Relaxed crystal structures

Ca7BeNb8F48 (R3m), relaxed in r2SCAN:
{"group": "R3m", "cell": {"a": 12.034, "c": 28.73}, "sites": [["Be", "3a", 0, 0, 0.0405], ["Ca", "3a", 0, 0, 0.496], ["Ca", "9b", 0.502, 0.498, -0.0004], ["Ca", "9b", 0.4997, 0.5003, 0.5009], ["Nb", "9b", 0.1621, 0.8379, 0.0811], ["Nb", "9b", 0.8323, 0.1677, 0.916], ["Nb", "3a", 0, 0, 0.2514], ["Nb", "3a", 0, 0, 0.7511], ["F", "9b", 0.0712, 0.9288, 0.0453], ["F", "9b", 0.9039, 0.0961, 0.9552], ["F", "9b", 0.0892, 0.9108, 0.5416], ["F", "9b", 0.9107, 0.0893, 0.4498], ["F", "9b", 0.5863, 0.4137, 0.0477], ["F", "9b", 0.4127, 0.5873, 0.9559], ["F", "18c", 0.6057, 0.6826, 0.0425], ["F", "18c", 0.4208, 0.3279, 0.9541], ["F", "9b", 0.5871, 0.4129, 0.547], ["F", "9b", 0.4137, 0.5863, 0.4544], ["F", "18c", 0.5952, 0.6799, 0.5412], ["F", "18c", 0.4205, 0.3274, 0.4527]]}

Ca7BeNb8F48 (P1), relaxed in r2SCAN:
{"group": "P1", "cell": {"a": 8.358, "b": 8.359, "c": 16.602, "alpha": 90.62, "beta": 91.94, "gamma": 91.54}, "sites": [["Be", "1a", 0.082, 0.0838, 0.0335], ["Ca", "1a", 0.495, 0.4901, 0.0004], ["Ca", "1a", 0.5063, 0.0039, 0.2481], ["Ca", "1a", 0.0075, 0.5017, 0.2488], ["Ca", "1a", -0.0016, -0.0014, 0.497], ["Ca", "1a", 0.5032, 0.5049, 0.5019], ["Ca", "1a", 0.4929, 0.0018, 0.7503], ["Ca", "1a", 0, 0.4947, 0.7504], ["Nb", "1a", 0.4893, -0.0079, -0.0011], ["Nb", "1a", -0.0017, 0.4897, 0.0008], ["Nb", "1a", 0.0049, -0.0002, 0.241], ["Nb", "1a", 0.508, 0.5046, 0.2504], ["Nb", "1a", 0.4988, 0.0033, 0.4987], ["Nb", "1a", 0.0026, 0.5, 0.4992], ["Nb", "1a", -0.0053, -0.0053, 0.7526], ["Nb", "1a", 0.4995, 0.5021, 0.751], ["F", "1a", 0.2327, 0.0175, 1.0046], ["F", "1a", 0.7091, 0.9715, -0.0139], ["F", "1a", 0.0138, 0.2313, 0.9991], ["F", "1a", -0.017, 0.7119, -0.0036], ["F", "1a", 0.0244, 0.0294, 0.1132], ["F", "1a", 1.0108, 0.994, 0.8652], ["F", "1a", 0.7608, 0.4679, 0.9905], ["F", "1a", 0.2319, 0.4702, 0.023], ["F", "1a", 0.4608, 0.755, 0.9895], ["F", "1a", 0.4844, 0.2259, 0.0218], ["F", "1a", 0.5416, 0.5326, 0.136], ["F", "1a", 0.4637, 0.4625, 0.8679], ["F", "1a", 0.7734, 0.0343, 0.2294], ["F", "1a", 0.2366, 0.9687, 0.248], ["F", "1a", 0.4779, 0.2672, 0.2335], ["F", "1a", 0.5391, 0.7421, 0.2666], ["F", "1a", 0.5084, 0.0427, 0.3814], ["F", "1a", 0.4675, 0.9588, 0.1156], ["F", "1a", 0.2722, 0.533, 0.2378], ["F", "1a", 0.7435, 0.4759, 0.2636], ["F", "1a", 0.9833, 0.7659, 0.2246], ["F", "1a", 0.0307, 0.2338, 0.2546], ["F", "1a", 0.039, 0.5262, 0.3826], ["F", "1a", 0.9694, 0.4497, 0.1167], ["F", "1a", 0.2655, 0.0395, 0.5013], ["F", "1a", 0.7311, 0.9671, 0.4935], ["F", "1a", 0.9764, 0.2636, 0.4897], ["F", "1a", 0.031, 0.7359, 0.5064], ["F", "1a", -0.0185, 0.0001, 0.6336], ["F", "1a", 0.9895, 0.9761, 0.3594], ["F", "1a", 0.7695, 0.5356, 0.4864], ["F", "1a", 0.236, 0.4663, 0.51], ["F", "1a", 0.4699, 0.7679, 0.484], ["F", "1a", 0.529, 0.239, 0.5119], ["F", "1a", 0.5354, 0.5415, 0.6339], ["F", "1a", 0.4745, 0.4758, 0.3648], ["F", "1a", 0.758, 0.0254, 0.7521], ["F", "1a", 0.2295, 0.964, 0.7424], ["F", "1a", 0.4794, 0.269, 0.7315], ["F", "1a", 0.5166, 0.7351, 0.77], ["F", "1a", 0.467, 0.0464, 0.8835], ["F", "1a", 0.4898, 0.9643, 0.6152], ["F", "1a", 0.2671, 0.5327, 0.7355], ["F", "1a", 0.7313, 0.4684, 0.766], ["F", "1a", 0.9599, 0.7568, 0.7456], ["F", "1a", 0.0304, 0.232, 0.7498], ["F", "1a", 0.0471, 0.4862, 0.8849], ["F", "1a", 0.9645, 0.4749, 0.6149]]}

Ca7BeNb8F48 (P1), relaxed in r2SCAN:
{"group": "P1", "cell": {"a": 8.143, "b": 8.189, "c": 15.734, "alpha": 88.12, "beta": 94.21, "gamma": 94.31}, "sites": [["Be", "1a", 0.0549, 0.0699, 0.992], ["Ca", "1a", 0.5031, 0.4994, 0.0002], ["Ca", "1a", 0.5032, 0.0134, 0.2447], ["Ca", "1a", 0.0095, 0.4983, 0.2458], ["Ca", "1a", -0.0045, -0.0028, 0.4967], ["Ca", "1a", 0.5014, 0.5014, 0.5003], ["Ca", "1a", 0.4915, -0.0004, 0.7545], ["Ca", "1a", 0.002, 0.5005, 0.7545], ["Nb", "1a", 0.4887, -0.0033, 0.0021], ["Nb", "1a", 0.0104, 0.4983, 0.0027], ["Nb", "1a", -0.0043, -0.0029, 0.2225], ["Nb", "1a", 0.5115, 0.5155, 0.2486], ["Nb", "1a", 0.4963, 0.0005, 0.4997], ["Nb", "1a", 0.0017, 0.499, 0.5], ["Nb", "1a", -0.0017, 0.0001, 0.7727], ["Nb", "1a", 0.4987, 0.499, 0.7499], ["F", "1a", 0.244, 0.0575, 0.9845], ["F", "1a", 0.7086, 0.9439, 0.0148], ["F", "1a", 0.0019, 0.2503, 0.9793], ["F", "1a", 1.0301, 0.7235, 0.0179], ["F", "1a", 0.0229, 0.0256, 0.09], ["F", "1a", 0.9769, 0.9879, 0.9053], ["F", "1a", 0.7694, 0.5067, 0.9663], ["F", "1a", 0.2434, 0.458, 0.0423], ["F", "1a", 0.4353, 0.7623, 0.9705], ["F", "1a", 0.5235, 0.23, 0.0366], ["F", "1a", 0.5836, 0.5784, 0.1343], ["F", "1a", 0.4292, 0.4337, 0.8638], ["F", "1a", 0.7661, 0.0535, 0.2019], ["F", "1a", 0.2285, 0.9588, 0.2538], ["F", "1a", 0.4676, 0.2802, 0.2219], ["F", "1a", 0.5545, 0.7503, 0.2771], ["F", "1a", 0.5555, 0.0656, 0.3827], ["F", "1a", 0.4202, 0.9253, 0.1165], ["F", "1a", 0.2778, 0.5628, 0.2256], ["F", "1a", 0.7432, 0.4619, 0.2773], ["F", "1a", 0.9638, 0.7607, 0.2068], ["F", "1a", 0.0492, 0.23, 0.2485], ["F", "1a", 0.0687, 0.5537, 0.3834], ["F", "1a", 0.9286, 0.4251, 0.1145], ["F", "1a", 0.2643, 0.0569, 0.4799], ["F", "1a", 0.7281, 0.9429, 0.5184], ["F", "1a", 0.9541, 0.2622, 0.477], ["F", "1a", 0.0474, 0.736, 0.5225], ["F", "1a", 0.0198, 0.019, 0.6467], ["F", "1a", 0.9629, 0.9678, 0.3474], ["F", "1a", 0.7702, 0.5511, 0.4742], ["F", "1a", 0.2331, 0.4473, 0.526], ["F", "1a", 0.4472, 0.7661, 0.4736], ["F", "1a", 0.5468, 0.2348, 0.526], ["F", "1a", 0.5676, 0.5686, 0.6351], ["F", "1a", 0.4433, 0.4464, 0.3638], ["F", "1a", 0.7667, 0.0506, 0.7504], ["F", "1a", 0.2282, 0.9441, 0.791], ["F", "1a", 0.4527, 0.2645, 0.7192], ["F", "1a", 0.5403, 0.7342, 0.779], ["F", "1a", 0.5292, 0.087, 0.8858], ["F", "1a", 0.4372, 0.9387, 0.6171], ["F", "1a", 0.2664, 0.551, 0.7212], ["F", "1a", 0.731, 0.4474, 0.7734], ["F", "1a", 0.9448, 0.764, 0.7588], ["F", "1a", 0.0483, 0.2364, 0.7837], ["F", "1a", 0.0963, 0.5378, 0.8876], ["F", "1a", 0.9363, 0.4447, 0.6169]]}

Ca7BeNb8F48 (P1), relaxed in HSE06:
{"group": "P1", "cell": {"a": 11.925, "b": 11.949, "c": 11.954, "alpha": 60.25, "beta": 60.16, "gamma": 60.16}, "sites": [["Ca", "1a", 0, 0, 0], ["Ca", "1a", 0.0007, 0.4951, 0.5009], ["Ca", "1a", 0.0019, 0.0005, 0.5007], ["Ca", "1a", 0.0039, 0.5033, 0.9927], ["Ca", "1a", 0.4961, 0.003, 0.5004], ["Ca", "1a", 0.4994, 0.0041, 0.9926], ["Ca", "1a", 0.5038, 0.499, 0.9926], ["Be", "1a", 0.5435, 0.5437, 0.3686], ["Nb", "1a", 0.2489, 0.2526, 0.7478], ["Nb", "1a", 0.2513, 0.2512, 0.2453], ["Nb", "1a", 0.2527, 0.7508, 0.7473], ["Nb", "1a", 0.256, 0.7451, 0.25], ["Nb", "1a", 0.7454, 0.7483, 0.25], ["Nb", "1a", 0.7479, 0.2564, 0.2501], ["Nb", "1a", 0.7507, 0.2482, 0.7478], ["Nb", "1a", 0.7515, 0.7517, 0.7443], ["F", "1a", 0.1175, 0.3666, 0.8705], ["F", "1a", 0.1294, 0.3568, 0.6311], ["F", "1a", 0.1295, 0.3642, 0.1328], ["F", "1a", 0.131, 0.6353, 0.8674], ["F", "1a", 0.1314, 0.8605, 0.1425], ["F", "1a", 0.131, 0.8651, 0.8676], ["F", "1a", 0.1315, 0.8709, 0.6317], ["F", "1a", 0.1341, 0.1335, 0.3588], ["F", "1a", 0.1335, 0.3798, 0.3475], ["F", "1a", 0.1366, 0.1303, 0.8673], ["F", "1a", 0.1368, 0.6289, 0.3694], ["F", "1a", 0.1565, 0.8491, 0.3712], ["F", "1a", 0.3527, 0.3684, 0.6347], ["F", "1a", 0.3592, 0.138, 0.8743], ["F", "1a", 0.363, 0.64, 0.874], ["F", "1a", 0.3644, 0.8757, 0.6372], ["F", "1a", 0.3682, 0.1227, 0.1433], ["F", "1a", 0.3676, 0.6453, 0.6332], ["F", "1a", 0.3694, 0.3677, 0.1315], ["F", "1a", 0.3709, 0.1273, 0.6364], ["F", "1a", 0.3707, 0.6276, 0.1413], ["F", "1a", 0.3733, 0.1395, 0.3578], ["F", "1a", 0.3753, 0.8606, 0.1302], ["F", "1a", 0.4048, 0.6177, 0.3549], ["F", "1a", 0.618, 0.6219, 0.3548], ["F", "1a", 0.6215, 0.4052, 0.3551], ["F", "1a", 0.6233, 0.1559, 0.3721], ["F", "1a", 0.6275, 0.8656, 0.3682], ["F", "1a", 0.6293, 0.8574, 0.1398], ["F", "1a", 0.6306, 0.641, 0.8693], ["F", "1a", 0.6324, 0.3742, 0.1311], ["F", "1a", 0.6328, 0.1298, 0.8828], ["F", "1a", 0.6376, 0.8744, 0.8578], ["F", "1a", 0.6424, 0.3715, 0.8614], ["F", "1a", 0.6427, 0.3523, 0.636], ["F", "1a", 0.6434, 0.8739, 0.6206], ["F", "1a", 0.8479, 0.6248, 0.3725], ["F", "1a", 0.8582, 0.3724, 0.1408], ["F", "1a", 0.8608, 0.6308, 0.8672], ["F", "1a", 0.8605, 0.8653, 0.1422], ["F", "1a", 0.8628, 0.632, 0.1316], ["F", "1a", 0.8641, 0.1382, 0.3692], ["F", "1a", 0.8649, 0.1322, 0.1422], ["F", "1a", 0.8647, 0.6293, 0.6306], ["F", "1a", 0.8665, 0.1362, 0.8665], ["F", "1a", 0.8683, 0.1159, 0.6439], ["F", "1a", 0.874, 0.8609, 0.6192], ["F", "1a", 0.8782, 0.3571, 0.6233]]}

Ca7GeNb8F48 (R3m), relaxed in r2SCAN:
{"group": "R3m", "cell": {"a": 12.134, "c": 28.43}, "sites": [["Ge", "3a", 0, 0, 0.0049], ["Ca", "3a", 0, 0, 0.4944], ["Ca", "9b", 0.5017, 0.4983, 0.0004], ["Ca", "9b", 0.4998, 0.5002, 0.5019], ["Nb", "9b", 0.1623, 0.8377, 0.082], ["Nb", "9b", 0.8287, 0.1713, 0.9159], ["Nb", "3a", 0, 0, 0.2521], ["Nb", "3a", 0, 0, 0.7519], ["F", "9b", 0.0753, 0.9247, 0.0472], ["F", "9b", 0.8921, 0.1079, 0.9639], ["F", "9b", 0.0909, 0.9091, 0.5372], ["F", "9b", 0.9113, 0.0887, 0.4497], ["F", "9b", 0.5867, 0.4133, 0.0483], ["F", "9b", 0.4121, 0.5879, 0.957], ["F", "18c", 0.6055, 0.6839, 0.0427], ["F", "18c", 0.4274, 0.3335, 0.9526], ["F", "9b", 0.5874, 0.4126, 0.5475], ["F", "9b", 0.4131, 0.5869, 0.4557], ["F", "18c", 0.593, 0.6785, 0.5438], ["F", "18c", 0.4145, 0.3251, 0.4543]]}

Ca7PbNb8F48 (R3m), relaxed in r2SCAN:
{"group": "R3m", "cell": {"a": 12.183, "c": 28.397}, "sites": [["Pb", "3a", 0, 0, -0.0063], ["Ca", "3a", 0, 0, 0.4948], ["Ca", "9b", 0.5007, 0.4993, 0.0011], ["Ca", "9b", 0.5005, 0.4995, 0.5013], ["Nb", "9b", 0.1648, 0.8352, 0.0832], ["Nb", "9b", 0.827, 0.173, 0.9154], ["Nb", "3a", 0, 0, 0.2519], ["Nb", "3a", 0, 0, 0.7519], ["F", "9b", 0.0822, 0.9178, 0.0504], ["F", "9b", 0.8897, 0.1103, 0.9666], ["F", "9b", 0.0933, 0.9067, 0.5332], ["F", "9b", 0.914, 0.086, 0.449], ["F", "9b", 0.5873, 0.4127, 0.0478], ["F", "9b", 0.4124, 0.5876, 0.9562], ["F", "18c", 0.5975, 0.6797, 0.0437], ["F", "18c", 0.4274, 0.333, 0.9518], ["F", "9b", 0.5874, 0.4126, 0.5476], ["F", "9b", 0.4124, 0.5876, 0.4564], ["F", "18c", 0.5928, 0.678, 0.5458], ["F", "18c", 0.4098, 0.3237, 0.456]]}

BaCa7Nb8F48 (P1), relaxed in r2SCAN:
{"group": "P1", "cell": {"a": 11.589, "b": 12.051, "c": 11.648, "alpha": 61.48, "beta": 60.21, "gamma": 61.27}, "sites": [["Ba", "1a", 0.9945, 0.9991, 1.0029], ["Ca", "1a", 0.5013, 0.4997, 0.4991], ["Ca", "1a", 0, 0.4981, 0.4998], ["Ca", "1a", 0.5017, -0.0015, 0.5006], ["Ca", "1a", 0.5014, 0.4995, -0.0007], ["Ca", "1a", 0.5004, -0.0001, 0.002], ["Ca", "1a", -0.0011, 0.5008, 0.0011], ["Ca", "1a", -0.0007, 0.0001, 0.5012], ["Nb", "1a", 0.7441, 0.2573, 0.2583], ["Nb", "1a", 0.2584, 0.7422, 0.2566], ["Nb", "1a", 0.2574, 0.2565, 0.7426], ["Nb", "1a", 0.2566, 0.7418, 0.7422], ["Nb", "1a", 0.7392, 0.2579, 0.7441], ["Nb", "1a", 0.7415, 0.7412, 0.2614], ["Nb", "1a", 0.2508, 0.2494, 0.2503], ["Nb", "1a", 0.7508, 0.7495, 0.7503], ["F", "1a", 0.9123, 0.1522, 0.1421], ["F", "1a", 0.2006, 0.8458, 0.0924], ["F", "1a", 0.1393, 0.1517, 0.8015], ["F", "1a", 0.089, 0.8472, 0.8589], ["F", "1a", 0.7907, 0.1563, 0.9135], ["F", "1a", 0.8594, 0.8443, 0.2116], ["F", "1a", 0.4223, 0.6329, 0.6257], ["F", "1a", 0.6824, 0.3642, 0.5766], ["F", "1a", 0.6244, 0.6337, 0.3168], ["F", "1a", 0.5772, 0.3658, 0.3743], ["F", "1a", 0.3199, 0.6346, 0.42], ["F", "1a", 0.3745, 0.3653, 0.6791], ["F", "1a", 0.8823, 0.6351, 0.6299], ["F", "1a", 0.6604, 0.8641, 0.6059], ["F", "1a", 0.6387, 0.6283, 0.8459], ["F", "1a", 0.1053, 0.363, 0.3705], ["F", "1a", 0.3482, 0.1289, 0.3861], ["F", "1a", 0.371, 0.365, 0.1475], ["F", "1a", 0.4002, 0.6152, 0.1494], ["F", "1a", 0.4003, 0.1396, 0.625], ["F", "1a", 0.6589, 0.3669, 0.1107], ["F", "1a", 0.1634, 0.3831, 0.602], ["F", "1a", 0.642, 0.1267, 0.3449], ["F", "1a", 0.137, 0.6297, 0.343], ["F", "1a", 0.5976, 0.389, 0.8452], ["F", "1a", 0.5955, 0.8563, 0.3783], ["F", "1a", 0.3432, 0.6337, 0.8885], ["F", "1a", 0.832, 0.6108, 0.4027], ["F", "1a", 0.3583, 0.873, 0.6539], ["F", "1a", 0.8628, 0.3669, 0.66], ["F", "1a", 0.3967, 0.1354, 0.1304], ["F", "1a", 0.153, 0.3701, 0.115], ["F", "1a", 0.1308, 0.1336, 0.353], ["F", "1a", 0.6189, 0.8641, 0.8707], ["F", "1a", 0.8413, 0.6354, 0.8944], ["F", "1a", 0.8629, 0.8707, 0.6552], ["F", "1a", 0.8854, 0.1248, 0.6456], ["F", "1a", 0.8903, 0.6324, 0.138], ["F", "1a", 0.1665, 0.8559, 0.5991], ["F", "1a", 0.6561, 0.8736, 0.1155], ["F", "1a", 0.1516, 0.6131, 0.8356], ["F", "1a", 0.6223, 0.1423, 0.8316], ["F", "1a", 0.1132, 0.8725, 0.3597], ["F", "1a", 0.111, 0.3681, 0.8651], ["F", "1a", 0.8323, 0.1423, 0.403], ["F", "1a", 0.3467, 0.1264, 0.8869], ["F", "1a", 0.8495, 0.3852, 0.1671], ["F", "1a", 0.3751, 0.8598, 0.1666]]}

Ca7SnNb8F48 (Cm), relaxed in r2SCANh:
{"group": "Cm", "cell": {"a": 11.706, "b": 12.114, "c": 16.791, "beta": 88.11}, "sites": [["Sn", "2a", 0.9648, 0, 0.0124], ["Ca", "2a", 0.5011, 0, 0.9977], ["Ca", "4b", 0.2685, 0.2507, 0.2484], ["Ca", "2a", -0.0013, 0, 0.5086], ["Ca", "2a", 0.5037, 0, 0.4964], ["Ca", "4b", 0.237, 0.2474, 0.7494], ["Nb", "4b", 0.2353, 0.2326, 0.9966], ["Nb", "2a", 0.0226, 0, 0.259], ["Nb", "2a", 0.5177, 0, 0.2457], ["Nb", "4b", 0.252, 0.2483, 0.4989], ["Nb", "2a", 0.9841, 0, 0.7613], ["Nb", "2a", 0.49, 0, 0.7476], ["F", "4b", 0.1029, 0.1246, 0.007], ["F", "4b", 0.3604, 0.3363, 0.9705], ["F", "2a", 0.0682, 0, 0.1496], ["F", "2a", -0.0062, 0, 0.883], ["F", "4b", 0.6204, 0.1467, -0.0107], ["F", "4b", 0.3529, 0.1182, 1.0079], ["F", "2a", 0.5298, 0, 0.1275], ["F", "2a", 0.4841, 0, 0.8641], ["F", "4b", 0.4034, 0.3829, 0.2424], ["F", "4b", 0.1393, 0.1191, 0.2745], ["F", "4b", 0.4047, 0.1195, 0.2357], ["F", "4b", 0.6318, 0.1185, 0.2552], ["F", "4b", 0.2805, 0.2537, 0.3829], ["F", "4b", 0.2402, 0.2455, 0.1132], ["F", "4b", 0.1351, 0.1304, 0.4998], ["F", "4b", 0.366, 0.3679, 0.5052], ["F", "2a", 0.9794, 0, 0.6426], ["F", "2a", 0.9874, 0, 0.3731], ["F", "4b", 0.6359, 0.133, 0.4982], ["F", "4b", 0.3665, 0.1288, 0.5003], ["F", "2a", 0.4978, 0, 0.6314], ["F", "2a", 0.5058, 0, 0.364], ["F", "4b", 0.3696, 0.3813, 0.7662], ["F", "4b", 0.0979, 0.1181, 0.7533], ["F", "4b", 0.374, 0.1191, 0.7397], ["F", "4b", 0.6061, 0.1187, 0.7555], ["F", "4b", 0.2254, 0.2182, 0.8811], ["F", "4b", 0.2291, 0.2493, 0.6165]]}

Ca7SnNb8F48 (Cm), relaxed in r2SCAN:
{"group": "Cm", "cell": {"a": 11.709, "b": 12.127, "c": 16.794, "beta": 88.11}, "sites": [["Sn", "2a", 0.9649, 0, 0.0128], ["Ca", "2a", 0.5019, 0, 0.9977], ["Ca", "4b", 0.2686, 0.2506, 0.2485], ["Ca", "2a", -0.0017, 0, 0.5085], ["Ca", "2a", 0.5034, 0, 0.4963], ["Ca", "4b", 0.2369, 0.2476, 0.7493], ["Nb", "4b", 0.2361, 0.2327, 0.9967], ["Nb", "2a", 0.0226, 0, 0.2589], ["Nb", "2a", 0.5177, 0, 0.2455], ["Nb", "4b", 0.2518, 0.2482, 0.4989], ["Nb", "2a", 0.984, 0, 0.7614], ["Nb", "2a", 0.4897, 0, 0.7477], ["F", "4b", 0.103, 0.1254, 0.0078], ["F", "4b", 0.3621, 0.3357, 0.9705], ["F", "2a", 0.0697, 0, 0.1495], ["F", "2a", -0.0048, 0, 0.8833], ["F", "4b", 0.621, 0.1471, -0.0126], ["F", "4b", 0.354, 0.1188, 0.0101], ["F", "2a", 0.5347, 0, 0.127], ["F", "2a", 0.4795, 0, 0.8647], ["F", "4b", 0.4034, 0.3827, 0.2418], ["F", "4b", 0.1394, 0.1193, 0.275], ["F", "4b", 0.405, 0.1196, 0.2334], ["F", "4b", 0.6315, 0.1186, 0.2573], ["F", "4b", 0.2837, 0.2517, 0.3828], ["F", "4b", 0.2388, 0.247, 0.1138], ["F", "4b", 0.1348, 0.13, 0.4994], ["F", "4b", 0.3656, 0.3681, 0.5055], ["F", "2a", 0.9785, 0, 0.6424], ["F", "2a", 0.9857, 0, 0.373], ["F", "4b", 0.6357, 0.133, 0.4956], ["F", "4b", 0.366, 0.1286, 0.5027], ["F", "2a", 0.5021, 0, 0.6311], ["F", "2a", 0.5008, 0, 0.364], ["F", "4b", 0.3692, 0.3813, 0.7664], ["F", "4b", 0.098, 0.1182, 0.7532], ["F", "4b", 0.3745, 0.1195, 0.7371], ["F", "4b", 0.605, 0.1192, 0.7582], ["F", "4b", 0.2282, 0.2163, 0.8807], ["F", "4b", 0.2254, 0.2515, 0.6166]]}

Ca7SnNb8F48 (P1), relaxed in r2SCAN:
{"group": "P1", "cell": {"a": 8.395, "b": 8.401, "c": 16.814, "alpha": 91.94, "beta": 92.53, "gamma": 92.3}, "sites": [["Sn", "1a", 1.0307, 0.0324, 0.0126], ["Ca", "1a", 0.4976, 0.5082, -0.0002], ["Ca", "1a", 0.4936, 0.0035, 0.2504], ["Ca", "1a", -0.005, 0.4982, 0.2514], ["Ca", "1a", 0, -0.0011, 0.5084], ["Ca", "1a", 0.4982, 0.4971, 0.4992], ["Ca", "1a", 0.5056, -0.0041, 0.7504], ["Ca", "1a", 0.0009, 0.5027, 0.7525], ["Nb", "1a", 0.5312, 0.0084, -0.0024], ["Nb", "1a", -0.0061, 0.532, -0.0002], ["Nb", "1a", -0.009, -0.0054, 0.2612], ["Nb", "1a", 0.4952, 0.5029, 0.249], ["Nb", "1a", 0.4992, -0.0025, 0.5008], ["Nb", "1a", -0.0023, 0.4972, 0.5021], ["Nb", "1a", 0.0059, 0.0036, 0.7614], ["Nb", "1a", 0.501, 0.4951, 0.75], ["F", "1a", 0.2998, 0.0208, 0.9713], ["F", "1a", 0.7699, 0.9755, 0.0056], ["F", "1a", 0.9381, 0.3064, 0.9756], ["F", "1a", 0.0512, 0.7706, 0.0103], ["F", "1a", -0.0595, -0.0604, 0.152], ["F", "1a", 0.9977, 0.9961, 0.8831], ["F", "1a", 0.7635, 0.5572, 1.0133], ["F", "1a", 0.2281, 0.5027, -0.0091], ["F", "1a", 0.5069, 0.7737, 0.9832], ["F", "1a", 0.5415, 0.2436, 0.014], ["F", "1a", 0.4769, 0.5267, 0.1314], ["F", "1a", 0.5108, 0.4703, 0.8662], ["F", "1a", 0.7558, 0.0118, 0.2756], ["F", "1a", 0.2269, 0.9842, 0.2451], ["F", "1a", 0.4841, 0.2681, 0.2407], ["F", "1a", 0.5027, 0.7376, 0.2563], ["F", "1a", 0.4846, 0.0251, 0.3848], ["F", "1a", 0.5168, 1.0017, 0.114], ["F", "1a", 0.2631, 0.5162, 0.2613], ["F", "1a", 0.7268, 0.4847, 0.2364], ["F", "1a", 0.9833, 0.7588, 0.2793], ["F", "1a", 0.0031, 0.2306, 0.2429], ["F", "1a", -0.0162, 0.4807, 0.3849], ["F", "1a", 1.0123, 0.5256, 0.1169], ["F", "1a", 0.2677, 0.0194, 0.5145], ["F", "1a", 0.7323, 0.972, 0.4916], ["F", "1a", 0.9775, 0.2635, 0.5144], ["F", "1a", 0.0138, 0.7328, 0.4941], ["F", "1a", 0.0088, 0.0066, 0.6426], ["F", "1a", 1.0309, 1.0344, 0.3755], ["F", "1a", 0.766, 0.5247, 0.5127], ["F", "1a", 0.23, 0.4696, 0.4926], ["F", "1a", 0.4793, 0.7618, 0.4923], ["F", "1a", 0.5181, 0.2332, 0.5105], ["F", "1a", 0.4901, 0.5187, 0.634], ["F", "1a", 0.5127, 0.4802, 0.3668], ["F", "1a", 0.775, 0.0291, 0.7528], ["F", "1a", 0.2382, 0.9781, 0.7669], ["F", "1a", 0.4785, 0.2586, 0.7412], ["F", "1a", 0.5233, 0.7317, 0.7579], ["F", "1a", 0.552, 0.0184, 0.882], ["F", "1a", 0.5108, 0.9718, 0.6179], ["F", "1a", 0.2686, 0.5217, 0.7606], ["F", "1a", 0.7341, 0.4691, 0.7401], ["F", "1a", 0.9871, 0.77, 0.7524], ["F", "1a", 0.0239, 0.2386, 0.7686], ["F", "1a", -0.0137, 0.551, 0.8835], ["F", "1a", 1.015, 0.5082, 0.6201]]}
